Relaxed structures: KNbO3/LaSc0.75In0.25O3 on BaHf0.25Ti0.75O3(001)

Each layer is strained to the substrate's lattice, and an alloy is one ordered cell. In a superlattice, the layers' middles were held while the interfaces relaxed.

Bulk LaSc0.75In0.25O3, strained in its (001) plane, started from a⁻a⁻c⁻ tilts (LaSc0.75In0.25O3), relaxed in r2SCAN:
{"group": "P-1", "cell": {"a": 5.713, "b": 5.713, "c": 8.197, "alpha": 90.04, "beta": 90.05, "gamma": 90.0}, "sites": [["In", "1a", 0, 0, 0], ["La", "2i", 0.0104, 0.5409, 0.7482], ["La", "2i", 0.4887, 0.0414, 0.7477], ["O", "2i", 0.1013, 0.032, 0.255], ["O", "2i", 0.2059, 0.3024, 0.9449], ["O", "2i", 0.2066, 0.2948, 0.5532], ["O", "2i", 0.2937, 0.7943, 0.5523], ["O", "2i", 0.3027, 0.7948, 0.9438], ["O", "2i", 0.4008, 0.5315, 0.2505], ["Sc", "1b", 0, 0, 0.5], ["Sc", "1e", 0.5, 0.5, 0], ["Sc", "1h", 0.5, 0.5, 0.5]]}

A superlattice of the two layers (3 In, 11 K, 13 La, 11 Nb, 72 O and 10 Sc atoms), relaxed in r2SCAN:
120
Lattice="5.713 0 0 0 5.713 0 -0.0216 -0.0242 48.5294" pbc="T T T"
Nb 5.658 0.027 0.012
O 4.433 4.232 -0.003
O 0.134 0.011 1.926
K 0.033 2.857 1.993
K 2.907 5.709 1.997
O 2.729 2.864 2.052
O 4.269 1.434 3.937
Nb 3.013 2.856 3.934
O 4.268 4.284 3.938
Nb 0.16 0.001 4.02
O 1.395 1.407 4.018
O 1.39 4.308 4.016
K 2.901 0 5.987
O 5.682 0.002 5.968
K 0.034 2.857 5.989
O 2.852 2.858 5.986
Nb 0 0 7.96
O 1.428 1.428 7.96
O 4.285 1.428 7.961
Nb 2.857 2.857 7.96
O 1.428 4.285 7.96
O 4.285 4.285 7.961
O 0 0 9.95
K 2.857 0 9.95
K 0 2.857 9.95
O 2.856 2.856 9.95
Nb 0 0 11.94
O 1.428 1.428 11.941
O 4.285 1.428 11.94
Nb 2.857 2.857 11.94
O 1.428 4.285 11.941
O 4.285 4.285 11.94
O 0 0 13.93
K 2.856 0 13.93
K 0 2.856 13.93
O 2.857 2.857 13.93
Nb 0.148 0.007 15.912
O 1.383 1.421 15.899
O 4.246 1.448 15.942
Nb 2.995 2.863 15.924
O 1.386 4.301 15.899
O 4.238 4.278 15.944
K 2.874 0.046 17.876
O 2.746 2.841 17.902
K 0.037 2.901 17.892
O 0.04 5.699 17.911
O 4.255 1.396 19.779
O 4.278 4.271 19.784
Nb 5.674 0.159 19.897
Nb 2.878 3.035 19.907
O 1.428 1.381 20.06
O 1.491 4.338 20.059
O 3.084 2.743 21.792
O 5.344 5.669 21.791
K 0.02 2.976 21.96
La 2.834 0.264 22.053
O 1.875 4.613 23.611
O 1.333 1.597 23.656
Sc 2.843 2.858 23.996
In 0.064 5.655 23.969
O 4.038 1.156 24.237
O 4.541 4.008 24.439
La 5.683 2.609 26.002
O 2.319 3.032 26.011
La 2.935 5.492 25.976
O 0.577 0.156 26.065
O 4.049 1.176 27.587
O 4.553 4.011 27.616
Sc 0.005 -0.011 28.045
Sc 2.875 2.857 28.049
O 1.193 1.677 28.478
O 1.686 4.528 28.481
La 2.788 0.23 30.069
O 3.427 2.665 30.09
La 0.063 3.084 30.066
O 5.128 5.526 30.053
O 1.168 1.719 31.685
O 1.722 4.532 31.676
In -0.008 -0.009 32.136
Sc 2.848 2.847 32.136
O 3.975 1.162 32.597
O 4.528 3.975 32.588
O 0.569 0.171 34.226
La 5.644 2.612 34.2
O 2.28 3.025 34.189
La 2.911 5.465 34.204
O 4.024 1.162 35.806
O 4.522 4.016 35.799
Sc -0.012 -0.013 36.235
Sc 2.845 2.843 36.235
O 1.168 1.671 36.671
O 1.666 4.525 36.664
O 5.121 5.516 38.243
La 2.778 0.222 38.265
O 3.41 2.662 38.28
La 0.046 3.075 38.269
O 1.16 1.712 39.885
O 1.712 4.526 39.874
In 5.693 -0.016 40.329
Sc 2.841 2.841 40.329
O 3.969 1.16 40.808
O 4.516 3.973 40.8
O 0.548 0.163 42.42
La 5.633 2.598 42.406
O 2.272 3.02 42.379
La 2.896 5.453 42.406
O 3.975 1.114 44.058
O 4.545 3.971 44.059
Sc 2.804 2.827 44.42
Sc -0.002 5.68 44.425
O 1.105 1.704 44.826
O 1.701 4.564 44.82
O 3.287 2.708 46.436
La 2.812 0.159 46.462
La 5.67 2.991 46.476
O 5.24 5.591 46.452
O 1.285 1.446 48.072
O 1.446 4.402 48.067
O 4.232 1.293 48.522
Sc 2.84 2.876 48.499
